Relaxed surfaces of CsPaO3 (P63/mmc)

Miller indices refer to the conventional cell with roughly a = 6.3 Å, c = 16.0 Å. A slab's termination, or an adsorbate's site, needn't be the most stable one. Unless it was free, the lattice is the bulk crystal's, which may come from another functional.

A (11-24) slab (30 Cs, 90 O and 30 Pa atoms), relaxed in r2SCAN:
150
Lattice="11.2075 0 0 0 20.3107 0 0 0 29.7759" pbc="T T F"
O 7.928 9.132 8.15
O 3.28 19.288 8.15
Pa 9.487 9.921 8.834
Pa 1.72 20.076 8.834
O 2.559 1.885 8.933
Cs 4.187 4.853 8.911
O 8.648 12.04 8.933
Cs 7.02 15.008 8.911
O 10.37 7.775 9.389
O 0.837 17.93 9.389
O 4.617 7.829 9.632
O 6.59 17.984 9.632
O 0.272 0.88 9.741
O 10.935 11.036 9.741
Cs 5.527 0.702 9.751
Cs 5.681 10.857 9.751
Pa 0.014 6.039 9.995
Pa 11.193 16.194 9.995
O 0.729 4.142 10.164
O 10.478 14.297 10.164
O 6.354 3.858 10.572
O 1.759 6.837 10.599
O 4.854 14.013 10.572
O 9.448 16.993 10.599
O 2.493 0.083 10.826
O 8.714 10.238 10.826
Pa 1.819 2.207 10.875
Cs 7.385 7.33 10.875
Pa 9.388 12.363 10.875
Cs 3.823 17.486 10.875
Cs 9.124 2.653 11.112
Cs 2.083 12.809 11.112
Pa 3.73 7.835 11.362
O 3.012 10.01 11.433
Pa 7.477 17.99 11.362
O 8.196 20.165 11.433
O 3.61 3.027 11.579
O 7.598 13.182 11.579
O 10.183 5.904 11.773
O 1.024 16.06 11.773
O 4.664 5.912 11.969
O 6.543 16.068 11.969
Pa 5.57 3.95 12.391
Cs 0.035 9.086 12.376
O 5.268 9.1 12.43
Pa 5.637 14.106 12.391
Cs 11.172 19.241 12.376
O 5.939 19.256 12.43
O 0.865 2 12.776
O 10.343 12.155 12.776
O 6.489 1.986 12.9
O 4.718 12.141 12.9
O 7.512 4.908 13.221
O 3.695 15.063 13.221
O 2.95 8.205 13.347
O 8.258 18.36 13.347
Pa 7.454 0.15 13.412
Pa 3.754 10.305 13.412
Cs 1.902 5.274 13.527
Cs 9.306 15.43 13.527
Cs 3.729 0.619 13.783
O 8.569 7.774 13.843
Cs 7.479 10.775 13.783
O 2.638 17.929 13.843
Pa 9.304 5.729 13.9
Pa 1.903 15.885 13.9
O 9.428 0.996 14.138
O 1.779 11.151 14.138
O 4.654 3.917 14.383
O 6.553 14.072 14.383
O 10.298 3.881 14.508
O 0.909 14.036 14.508
Pa 0 1.91 14.888
Cs 5.586 6.987 14.888
O 10.818 6.987 14.888
Pa 0 12.065 14.888
O 0.389 17.143 14.888
Cs 5.621 17.143 14.888
O 10.298 10.094 15.268
O 0.909 20.249 15.268
O 4.654 10.058 15.393
O 6.553 20.213 15.393
O 1.779 2.823 15.638
O 9.428 12.979 15.638
O 8.569 6.201 15.933
Pa 9.304 8.245 15.876
O 2.638 16.356 15.933
Pa 1.903 18.401 15.876
Cs 7.479 3.2 15.993
Cs 3.729 13.355 15.993
Cs 1.902 8.7 16.249
Cs 9.306 18.856 16.249
Pa 3.754 3.669 16.364
O 2.95 5.77 16.428
Pa 7.454 13.825 16.364
O 8.258 15.925 16.428
O 7.512 9.067 16.555
O 3.695 19.222 16.555
O 4.718 1.834 16.876
O 6.489 11.989 16.876
O 10.343 1.819 16.999
O 0.865 11.975 16.999
O 5.268 4.874 17.346
O 5.939 15.03 17.346
Cs 0.035 4.888 17.4
Pa 5.57 10.024 17.385
Cs 11.172 15.044 17.4
Pa 5.637 20.18 17.385
O 4.664 8.062 17.807
O 6.543 18.218 17.807
O 10.183 8.07 18.003
O 1.024 18.226 18.003
O 7.598 0.792 18.197
O 3.61 10.948 18.197
O 3.012 3.965 18.343
O 8.196 14.12 18.343
Pa 3.73 6.14 18.414
Pa 7.477 16.295 18.414
Cs 2.083 1.166 18.663
Cs 9.124 11.321 18.663
Pa 9.388 1.612 18.901
Cs 7.385 6.644 18.901
Pa 1.819 11.767 18.901
Cs 3.823 16.8 18.901
O 8.714 3.736 18.95
O 2.493 13.892 18.95
O 1.759 7.137 19.177
O 6.354 10.117 19.204
O 9.448 17.293 19.177
O 4.854 20.272 19.204
O 0.729 9.833 19.612
O 10.478 19.988 19.612
Pa 0.014 7.935 19.781
Pa 11.193 18.091 19.781
O 10.935 2.939 20.035
Cs 5.681 3.117 20.025
O 0.272 13.094 20.035
Cs 5.527 13.273 20.025
O 4.617 6.146 20.144
O 6.59 16.301 20.144
O 10.37 6.2 20.387
O 0.837 16.355 20.387
O 8.648 1.934 20.843
O 2.559 12.089 20.843
Pa 9.487 4.054 20.942
Cs 4.187 9.122 20.865
Pa 1.72 14.209 20.942
Cs 7.02 19.277 20.865
O 7.928 4.842 21.626
O 3.28 14.998 21.626

A (11-24) slab (30 Cs, 90 O and 30 Pa atoms), relaxed in r2SCAN:
150
Lattice="11.2075 0 0 0 20.3107 0 0 0 28.5113" pbc="T T F"
O 3.089 5.504 7.936
O 8.118 15.66 7.936
Pa 4.018 3.767 8.175
Pa 7.189 13.922 8.175
Cs 1.493 8.87 8.317
Cs 9.714 19.025 8.317
O 7.096 9.199 8.491
O 4.111 19.354 8.491
O 4.778 1.987 8.571
O 6.43 12.143 8.571
O 10.326 1.684 8.994
O 0.881 11.84 8.994
O 5.354 4.979 9.197
O 5.853 15.135 9.197
Cs 11.187 4.792 9.291
Pa 5.591 9.974 9.323
Cs 0.021 14.947 9.291
Pa 5.616 20.13 9.323
O 4.505 8.023 9.585
O 6.702 18.178 9.585
O 7.339 0.713 9.898
O 10.534 7.817 9.942
O 3.868 10.869 9.898
O 0.674 17.972 9.942
O 3.076 3.959 10.017
O 8.132 14.115 10.017
Cs 1.847 0.878 10.185
Cs 9.36 11.033 10.185
Pa 3.789 6.176 10.267
Cs 7.699 6.765 10.327
Pa 7.418 16.332 10.267
Cs 3.508 16.92 10.327
Pa 9.344 1.663 10.696
Pa 1.863 11.819 10.696
O 8.632 3.823 10.757
O 2.576 13.979 10.757
O 1.943 6.841 10.873
O 9.265 16.996 10.873
O 0.983 9.87 11.304
O 6.479 9.936 11.292
O 10.224 20.025 11.304
O 4.729 20.092 11.292
Cs 5.644 2.87 11.75
Cs 5.564 13.025 11.75
O 10.859 2.917 11.799
Pa 0.034 7.922 11.781
O 0.349 13.073 11.799
Pa 11.173 18.077 11.781
O 4.691 5.954 12.163
O 6.517 16.109 12.163
O 10.326 5.947 12.253
O 0.881 16.102 12.253
O 9.315 8.899 12.543
O 1.892 19.054 12.543
O 8.539 2.03 12.678
O 2.668 12.185 12.678
Pa 9.327 4.123 12.764
Pa 1.88 14.278 12.764
Cs 3.718 9.274 12.877
Cs 7.489 19.429 12.877
O 2.985 1.609 13.224
Cs 1.868 4.55 13.174
O 8.223 11.764 13.224
Cs 9.339 14.705 13.174
Pa 7.476 9.709 13.254
Pa 3.731 19.864 13.254
O 7.39 4.952 13.495
O 3.818 15.107 13.495
O 0.967 7.878 13.743
O 10.24 18.034 13.743
O 6.498 7.828 13.879
O 4.71 17.984 13.879
O 5.241 0.803 14.256
Cs 11.199 0.803 14.256
Pa 5.604 5.881 14.256
Cs 0.009 10.958 14.256
O 5.967 10.958 14.256
Pa 5.604 16.036 14.256
O 4.71 3.933 14.632
O 6.498 14.088 14.632
O 10.24 3.883 14.768
O 0.967 14.038 14.768
O 3.818 6.809 15.016
O 7.39 16.965 15.016
Pa 3.731 2.052 15.257
Cs 9.339 7.211 15.338
O 8.223 10.152 15.288
Pa 7.476 12.208 15.257
Cs 1.868 17.367 15.338
O 2.985 20.308 15.288
Cs 7.489 2.488 15.634
Cs 3.718 12.643 15.634
Pa 1.88 7.638 15.747
Pa 9.327 17.794 15.747
O 2.668 9.731 15.834
O 8.539 19.887 15.834
O 1.892 2.862 15.969
O 9.315 13.018 15.969
O 0.881 5.815 16.258
O 6.517 5.808 16.348
O 4.691 15.963 16.348
O 10.326 15.97 16.258
Pa 11.173 3.84 16.731
O 0.349 8.844 16.712
Pa 0.034 13.995 16.731
O 10.859 18.999 16.712
Cs 5.564 8.891 16.762
Cs 5.644 19.047 16.762
O 4.729 1.825 17.22
O 10.224 1.892 17.207
O 0.983 12.047 17.207
O 6.479 11.98 17.22
O 9.265 4.92 17.638
O 1.943 15.076 17.638
O 2.576 7.938 17.755
Pa 1.863 10.098 17.815
O 8.632 18.093 17.755
Pa 9.344 20.253 17.815
Cs 3.508 4.997 18.184
Pa 7.418 5.585 18.244
Cs 7.699 15.152 18.184
Pa 3.789 15.74 18.244
Cs 1.847 0.728 18.327
Cs 9.36 10.883 18.327
O 8.132 7.802 18.494
O 3.076 17.957 18.494
O 7.339 0.893 18.613
O 0.674 3.944 18.569
O 3.868 11.048 18.613
O 10.534 14.1 18.569
O 6.702 3.739 18.926
O 4.505 13.894 18.926
Pa 5.616 1.787 19.188
Cs 0.021 6.97 19.22
Pa 5.591 11.942 19.188
Cs 11.187 17.125 19.22
O 5.853 6.782 19.315
O 5.354 16.937 19.315
O 0.881 10.077 19.517
O 10.326 20.232 19.517
O 6.43 9.774 19.941
O 4.778 19.929 19.941
O 4.111 2.562 20.02
O 7.096 12.718 20.02
Cs 9.714 2.892 20.194
Cs 1.493 13.047 20.194
Pa 7.189 7.995 20.336
Pa 4.018 18.15 20.336
O 8.118 6.257 20.575
O 3.089 16.412 20.575

A (11-25) slab (30 Cs, 90 O and 30 Pa atoms), relaxed in r2SCAN with the first 64 atoms held:
150
Lattice="11.2075 0 0 5.6037 22.5106 0 0 0 29.2623" pbc="T T F"
Pa 1.868 1.513 12.422
Cs 5.604 10.489 12.393
O 10.839 10.489 12.393
Pa 13.075 19.466 12.364
O 13.825 21.515 12.615
O 1.828 6.297 12.713
O 12.122 17.528 12.737
O 6.518 17.577 12.69
Cs 9.34 1.941 12.864
Cs 7.472 6.62 13.047
Pa 11.207 15.536 12.956
O 3.775 2.264 13.198
O 4.69 13.494 13.222
O 10.293 13.544 13.174
O 8.59 9.556 13.296
Pa 3.736 7.048 13.489
Pa 9.34 11.606 13.547
Cs 5.604 20.582 13.518
O 11.576 20.582 13.518
O 2.986 9.097 13.74
O 10.293 5.159 13.815
O 9.379 16.39 13.838
O 4.69 5.11 13.862
Cs 13.075 12.034 13.989
Pa 5.604 3.118 14.081
Cs 14.943 16.713 14.172
O 0.914 1.077 14.347
O 6.518 1.126 14.299
O 7.432 12.357 14.323
O 13.825 19.649 14.421
O 5.235 8.164 14.643
Cs 11.207 8.164 14.643
Pa 7.472 17.141 14.614
Pa 13.075 21.699 14.672
O 12.122 15.252 14.94
O 8.221 19.19 14.865
O 7.432 3.972 14.963
O 6.518 15.203 14.987
Cs 9.34 22.127 15.114
Pa 5.604 13.211 15.206
Cs 1.868 4.295 15.297
O 4.69 11.219 15.424
O 14.983 22.449 15.448
O 2.986 7.231 15.546
O 10.293 11.17 15.471
Pa 9.34 4.723 15.739
Pa 3.736 9.281 15.797
O 5.972 18.257 15.768
Cs 11.207 18.257 15.768
O 8.59 6.772 15.99
O 4.69 2.834 16.064
O 10.293 2.785 16.112
O 3.775 14.065 16.088
Cs 7.472 9.709 16.239
Pa 11.207 0.793 16.33
Cs 9.34 14.388 16.422
O 6.518 21.312 16.549
O 13.036 10.032 16.573
O 12.122 21.262 16.596
O 8.221 17.324 16.671
Cs 5.604 5.839 16.893
O 10.839 5.839 16.893
Pa 13.075 14.816 16.864
Pa 7.472 19.374 16.922
O 13.551 11.03 8.192
O 6.126 22.318 8.455
Cs 11.284 2.668 8.935
Pa 3.882 11.745 8.982
O 4.779 9.504 9.242
O 14.264 13.829 9.309
O 7.797 2.171 9.401
O 9.035 21.087 9.437
O 6.23 5.702 9.492
O 10.201 9.729 9.544
Pa 5.622 7.726 9.63
Cs 12.582 16.811 9.557
Cs 14.678 21.782 9.573
O 12.035 5.532 10.043
Cs 11.269 12.567 9.983
O 5.325 12.741 10.031
Pa 7.334 21.875 9.964
Pa 7.386 3.877 10.171
Cs 12.856 8.694 10.284
O 2.559 1.514 10.373
O 6.368 19.576 10.431
O 7.28 8.386 10.471
Cs 3.431 4.318 10.563
O 12.321 19.729 10.571
Pa 5.59 17.823 10.804
O 9.138 4.523 10.873
O 4.88 15.915 10.858
Cs 5.404 0.123 10.986
O 3.101 11.832 10.991
O 10.465 15.641 11.111
Pa 9.329 9.378 11.22
O 0.252 0.493 11.321
Pa 3.77 13.931 11.287
O 4.594 7.366 11.4
O 15.024 18.568 11.422
Cs 7.724 14.342 11.492
O 8.565 11.517 11.564
O 10.265 7.436 11.693
Cs 9.409 19.127 11.727
Pa 11.172 5.439 11.804
O 6.435 3.433 11.969
O 0.864 3.449 12.101
O 13.221 14.686 12.074
O 8.193 22.033 12.205
O 13.767 16.891 17.132
O 6.487 12.893 17.178
O 12.136 12.857 17.206
O 2.025 1.631 17.278
Pa 11.136 10.932 17.368
Cs 15.089 19.807 17.454
O 8.586 4.827 17.744
O 10.427 9.024 17.668
Cs 7.729 1.993 17.758
O 4.533 8.926 17.868
O 9.471 20.182 17.941
Pa 3.787 2.395 18.004
Pa 9.335 6.944 18.052
O 10.451 0.662 18.182
O 11.534 16.107 18.199
O 3.119 4.491 18.311
O 9.409 11.734 18.276
Cs 5.572 15.989 18.286
O 4.887 0.366 18.475
Pa 11.222 20.997 18.469
Cs 13 7.247 18.576
O 7.284 7.721 18.742
Cs 3.717 12.109 18.739
O 6.72 19.088 18.721
O 13.788 14.922 18.832
O 12.06 19.212 18.955
Pa 7.483 12.618 19.141
O 5.355 3.572 19.242
O 8.329 14.39 19.218
Pa 13.049 17.03 19.175
Cs 11.268 3.724 19.314
O 6.473 10.394 19.545
Pa 5.688 8.575 19.615
Cs 8.987 17.084 19.611
O 10.231 6.625 19.711
Cs 7.017 22.072 19.699
O 14.62 17.751 19.891
O 3.097 2.493 19.993
O 4.784 6.804 20.013
O 5.934 13.198 20.121
Pa 3.933 4.579 20.317
O 2.378 5.271 21.094
